Relaxed structures: Fm-3m MnO(100) on Immm RbO(001)

4 cells of MnO(100) on 3 of RbO(001), with [01-1] along [010]; the film is strained by −1.1% and −3.4% in the plane and +2.5% along its normal. The learned potential PET-MAD placed the film on the substrate, for up to three pairs of terminations. DFT then relaxed up to 6 Å on each side of the interface, with the rest of the substrate held and the rest of the film rigid, and the same atoms of each slab alone.

The interface (72 Mn, 108 O and 36 Rb atoms), relaxed in r2SCAN+rVV10:
216
Lattice="0 5.951 0 -12.4201 0 0 0 0 56" pbc="T T F"
Rb -8.29 5.941 6.978
Rb -4.15 5.941 6.978
Rb -0.01 5.941 6.978
O -10.358 0.753 8.556
O -6.218 0.753 8.556
O -2.078 0.753 8.556
O -10.36 5.193 8.559
O -6.22 5.193 8.559
O -2.079 5.193 8.559
Rb -10.351 2.973 10.178
Rb -6.211 2.973 10.178
Rb -2.071 2.973 10.178
Rb -8.285 0 10.287
Rb -4.145 0 10.287
Rb -0.005 0 10.287
O -8.284 2.219 11.983
O -4.144 2.219 11.983
O -0.004 2.219 11.983
O -8.281 3.724 11.98
O -4.141 3.724 11.98
O -0.001 3.724 11.98
Rb -10.35 2.975 13.691
Rb -6.21 2.975 13.691
Rb -2.07 2.975 13.691
Rb -8.28 0 13.755
Rb -4.14 0 13.755
Rb 0 0 13.755
O -10.35 0.758 15.479
O -6.21 0.758 15.479
O -2.07 0.758 15.479
O -10.35 5.193 15.479
O -6.21 5.193 15.479
O -2.07 5.193 15.479
Rb -8.28 0 17.204
Rb -4.14 0 17.204
Rb 0 0 17.204
Rb -10.35 2.975 17.268
Rb -6.21 2.975 17.268
Rb -2.07 2.975 17.268
O -8.28 2.218 18.992
O -4.14 2.218 18.992
O 0 2.218 18.992
O -8.28 3.733 18.992
O -4.14 3.733 18.992
O 0 3.733 18.992
Rb -10.35 2.975 20.716
Rb -6.21 2.975 20.716
Rb -2.07 2.975 20.716
Rb -8.28 0 20.78
Rb -4.14 0 20.78
Rb 0 0 20.78
O -10.349 0.746 22.489
O -6.21 0.743 22.491
O -2.07 0.744 22.489
O -10.35 5.205 22.489
O -6.21 5.203 22.488
O -2.069 5.203 22.487
Rb -10.343 2.975 24.17
Rb -6.205 2.973 24.167
Rb -2.062 2.973 24.167
Rb -12.419 0.002 24.331
Rb -8.279 0 24.333
Rb -4.137 5.947 24.331
O -12.41 2.234 25.911
O -8.28 2.232 25.911
O -4.131 2.226 25.904
O -12.414 3.725 25.904
O -8.274 3.722 25.906
O -4.132 3.715 25.904
Rb -10.35 2.998 27.505
Rb -6.208 2.967 27.491
Rb -2.053 2.976 27.497
O -10.562 1.475 30.989
O -7.454 1.474 31.004
O -4.354 1.473 31.012
O -1.252 1.475 30.996
Mn -12.119 2.971 31.02
Mn -9.002 2.97 31.028
Mn -2.808 2.971 31.043
O -10.561 4.443 30.987
O -7.454 4.444 31.003
O -4.354 4.445 31.011
O -1.252 4.444 30.995
Mn -12.117 5.949 30.982
Mn -9.007 5.946 30.987
Mn -5.904 5.946 31
Mn -2.803 5.946 30.995
Mn -5.902 2.971 31.051
Mn -10.563 1.406 33.229
Mn -7.46 1.404 33.238
Mn -4.352 1.403 33.242
Mn -1.246 1.405 33.233
O -12.115 2.901 33.232
O -9.011 2.901 33.235
O -5.906 2.901 33.244
O -2.799 2.901 33.241
Mn -10.563 4.39 33.228
Mn -7.46 4.39 33.236
Mn -4.352 4.391 33.24
Mn -1.246 4.39 33.231
O -12.114 5.876 33.231
O -9.012 5.876 33.234
O -5.906 5.875 33.241
O -2.798 5.876 33.239
O -10.563 1.351 35.492
O -7.458 1.351 35.493
O -4.352 1.351 35.494
O -1.246 1.351 35.493
Mn -12.114 2.838 35.493
Mn -9.011 2.838 35.494
Mn -5.905 2.838 35.495
Mn -2.798 2.838 35.494
O -10.563 4.326 35.493
O -7.458 4.326 35.495
O -4.352 4.326 35.495
O -1.246 4.326 35.494
Mn -12.114 5.814 35.495
Mn -9.011 5.813 35.495
Mn -5.905 5.813 35.497
Mn -2.798 5.813 35.496
Mn -10.562 1.288 37.747
Mn -7.457 1.288 37.747
Mn -4.351 1.288 37.747
Mn -1.246 1.288 37.747
O -12.114 2.776 37.747
O -9.009 2.776 37.747
O -5.904 2.776 37.747
O -2.799 2.776 37.747
Mn -10.562 4.263 37.747
Mn -7.457 4.263 37.747
Mn -4.351 4.263 37.747
Mn -1.246 4.263 37.747
O -12.114 5.751 37.747
O -9.009 5.751 37.747
O -5.904 5.751 37.747
O -2.799 5.751 37.747
O -10.562 1.227 39.999
O -7.457 1.227 39.999
O -4.351 1.227 39.999
O -1.246 1.227 39.999
Mn -12.114 2.715 39.999
Mn -9.009 2.715 39.999
Mn -5.904 2.715 39.999
Mn -2.799 2.715 39.999
O -10.562 4.203 39.999
O -7.457 4.203 39.999
O -4.351 4.203 39.999
O -1.246 4.203 39.999
Mn -12.114 5.691 39.999
Mn -9.009 5.691 39.999
Mn -5.904 5.691 39.999
Mn -2.799 5.691 39.999
Mn -10.562 1.167 42.252
Mn -7.457 1.167 42.252
Mn -4.351 1.167 42.252
Mn -1.246 1.167 42.252
O -12.114 2.654 42.252
O -9.009 2.654 42.252
O -5.904 2.654 42.252
O -2.799 2.654 42.252
Mn -10.562 4.142 42.252
Mn -7.457 4.142 42.252
Mn -4.351 4.142 42.252
Mn -1.246 4.142 42.252
O -12.114 5.63 42.252
O -9.009 5.63 42.252
O -5.904 5.63 42.252
O -2.799 5.63 42.252
O -10.562 1.106 44.505
O -7.457 1.106 44.505
O -4.351 1.106 44.505
O -1.246 1.106 44.505
Mn -12.114 2.594 44.505
Mn -9.009 2.594 44.505
Mn -5.904 2.594 44.505
Mn -2.799 2.594 44.505
O -10.562 4.081 44.505
O -7.457 4.081 44.505
O -4.351 4.081 44.505
O -1.246 4.081 44.505
Mn -12.114 5.569 44.505
Mn -9.009 5.569 44.505
Mn -5.904 5.569 44.505
Mn -2.799 5.569 44.505
Mn -10.562 1.045 46.758
Mn -7.457 1.045 46.758
Mn -4.351 1.045 46.758
Mn -1.246 1.045 46.758
O -12.114 2.533 46.758
O -9.009 2.533 46.758
O -5.904 2.533 46.758
O -2.799 2.533 46.758
Mn -10.562 4.021 46.758
Mn -7.457 4.021 46.758
Mn -4.351 4.021 46.758
Mn -1.246 4.021 46.758
O -12.114 5.508 46.758
O -9.009 5.508 46.758
O -5.904 5.508 46.758
O -2.799 5.508 46.758
O -10.562 0.985 49.011
O -7.457 0.985 49.011
O -4.351 0.985 49.011
O -1.246 0.985 49.011
Mn -12.114 2.472 49.011
Mn -9.009 2.472 49.011
Mn -5.904 2.472 49.011
Mn -2.799 2.472 49.011
O -10.562 3.96 49.011
O -7.457 3.96 49.011
O -4.351 3.96 49.011
O -1.246 3.96 49.011
Mn -12.114 5.448 49.011
Mn -9.009 5.448 49.011
Mn -5.904 5.448 49.011
Mn -2.799 5.448 49.011

The strained slab of Fm-3m MnO(100) alone (72 Mn and 72 O atoms), relaxed in r2SCAN+rVV10:
144
Lattice="0 5.951 0 -12.4201 0 0 0 0 32" pbc="T T F"
O -10.562 1.467 7.003
O -7.457 1.467 7.003
O -4.352 1.467 7.003
O -1.247 1.467 7.003
Mn -12.115 2.966 7.009
Mn -9.01 2.966 7.009
Mn -5.905 2.966 7.009
Mn -2.8 2.966 7.009
O -10.562 4.443 7.003
O -7.457 4.443 7.003
O -4.352 4.443 7.003
O -1.247 4.443 7.003
Mn -12.115 5.942 7.009
Mn -9.01 5.942 7.009
Mn -5.905 5.942 7.009
Mn -2.8 5.942 7.009
Mn -10.562 1.413 9.223
Mn -7.457 1.413 9.223
Mn -4.352 1.413 9.223
Mn -1.247 1.413 9.223
O -12.115 2.902 9.229
O -9.01 2.902 9.229
O -5.905 2.902 9.229
O -2.8 2.902 9.229
Mn -10.562 4.389 9.223
Mn -7.457 4.389 9.223
Mn -4.352 4.389 9.223
Mn -1.247 4.389 9.223
O -12.115 5.877 9.229
O -9.01 5.877 9.229
O -5.905 5.877 9.229
O -2.8 5.877 9.229
O -10.562 1.352 11.49
O -7.457 1.352 11.49
O -4.352 1.352 11.49
O -1.247 1.352 11.49
Mn -12.115 2.84 11.489
Mn -9.01 2.84 11.489
Mn -5.905 2.84 11.489
Mn -2.8 2.84 11.489
O -10.562 4.328 11.49
O -7.457 4.328 11.49
O -4.352 4.328 11.49
O -1.247 4.328 11.49
Mn -12.115 5.815 11.489
Mn -9.01 5.815 11.489
Mn -5.905 5.815 11.489
Mn -2.8 5.815 11.489
Mn -10.562 1.29 13.747
Mn -7.457 1.29 13.747
Mn -4.352 1.29 13.747
Mn -1.247 1.29 13.747
O -12.115 2.778 13.747
O -9.01 2.778 13.747
O -5.905 2.778 13.747
O -2.8 2.778 13.747
Mn -10.562 4.266 13.747
Mn -7.457 4.266 13.747
Mn -4.352 4.266 13.747
Mn -1.247 4.266 13.747
O -12.115 5.753 13.747
O -9.01 5.753 13.747
O -5.905 5.753 13.747
O -2.8 5.753 13.747
O -10.562 1.23 16
O -7.457 1.23 16
O -4.352 1.23 16
O -1.247 1.23 16
Mn -12.115 2.717 16
Mn -9.01 2.717 16
Mn -5.905 2.717 16
Mn -2.8 2.717 16
O -10.562 4.205 16
O -7.457 4.205 16
O -4.352 4.205 16
O -1.247 4.205 16
Mn -12.115 5.693 16
Mn -9.01 5.693 16
Mn -5.905 5.693 16
Mn -2.8 5.693 16
Mn -10.562 1.169 18.253
Mn -7.457 1.169 18.253
Mn -4.352 1.169 18.253
Mn -1.247 1.169 18.253
O -12.115 2.657 18.253
O -9.01 2.657 18.253
O -5.905 2.657 18.253
O -2.8 2.657 18.253
Mn -10.562 4.144 18.253
Mn -7.457 4.144 18.253
Mn -4.352 4.144 18.253
Mn -1.247 4.144 18.253
O -12.115 5.632 18.253
O -9.01 5.632 18.253
O -5.905 5.632 18.253
O -2.8 5.632 18.253
O -10.562 1.108 20.506
O -7.457 1.108 20.506
O -4.352 1.108 20.506
O -1.247 1.108 20.506
Mn -12.115 2.596 20.506
Mn -9.01 2.596 20.506
Mn -5.905 2.596 20.506
Mn -2.8 2.596 20.506
O -10.562 4.084 20.506
O -7.457 4.084 20.506
O -4.352 4.084 20.506
O -1.247 4.084 20.506
Mn -12.115 5.572 20.506
Mn -9.01 5.572 20.506
Mn -5.905 5.572 20.506
Mn -2.8 5.572 20.506
Mn -10.562 1.048 22.759
Mn -7.457 1.048 22.759
Mn -4.352 1.048 22.759
Mn -1.247 1.048 22.759
O -12.115 2.535 22.759
O -9.01 2.535 22.759
O -5.905 2.535 22.759
O -2.8 2.535 22.759
Mn -10.562 4.023 22.759
Mn -7.457 4.023 22.759
Mn -4.352 4.023 22.759
Mn -1.247 4.023 22.759
O -12.115 5.511 22.759
O -9.01 5.511 22.759
O -5.905 5.511 22.759
O -2.8 5.511 22.759
O -10.562 0.987 25.012
O -7.457 0.987 25.012
O -4.352 0.987 25.012
O -1.247 0.987 25.012
Mn -12.115 2.475 25.012
Mn -9.01 2.475 25.012
Mn -5.905 2.475 25.012
Mn -2.8 2.475 25.012
O -10.562 3.962 25.012
O -7.457 3.962 25.012
O -4.352 3.962 25.012
O -1.247 3.962 25.012
Mn -12.115 5.45 25.012
Mn -9.01 5.45 25.012
Mn -5.905 5.45 25.012
Mn -2.8 5.45 25.012
